Relaxed surfaces of Ag2HgSnTe4 (I-42m)

Miller indices refer to the conventional cell with roughly a = 6.6 Å, c = 13.0 Å. A slab's termination, or an adsorbate's site, needn't be the most stable one. Unless it was free, the lattice is the bulk crystal's, which may come from another functional.

A (001) slab (4 Ag, 2 Hg, 2 Sn and 8 Te atoms), relaxed in r2SCAN+rVV10 with the first 8 atoms held:
16
Lattice="6.4325 0 0 0 6.4325 0 0 0 25.6153" pbc="T T F"
Te 1.636 1.636 10.307
Te 4.797 4.797 10.307
Hg 0 0 11.974
Sn 3.216 3.216 11.974
Te 4.797 1.636 13.641
Te 1.636 4.797 13.641
Ag 3.216 0 15.195
Ag 0 3.216 15.195
Te 5.456 0.976 7.318
Te 0.976 5.456 7.318
Ag 3.216 0 8.66
Ag 0 3.216 8.66
Te 1.287 1.287 16.781
Te 5.146 5.146 16.781
Hg 3.216 3.216 17.275
Sn 0 0 18.937
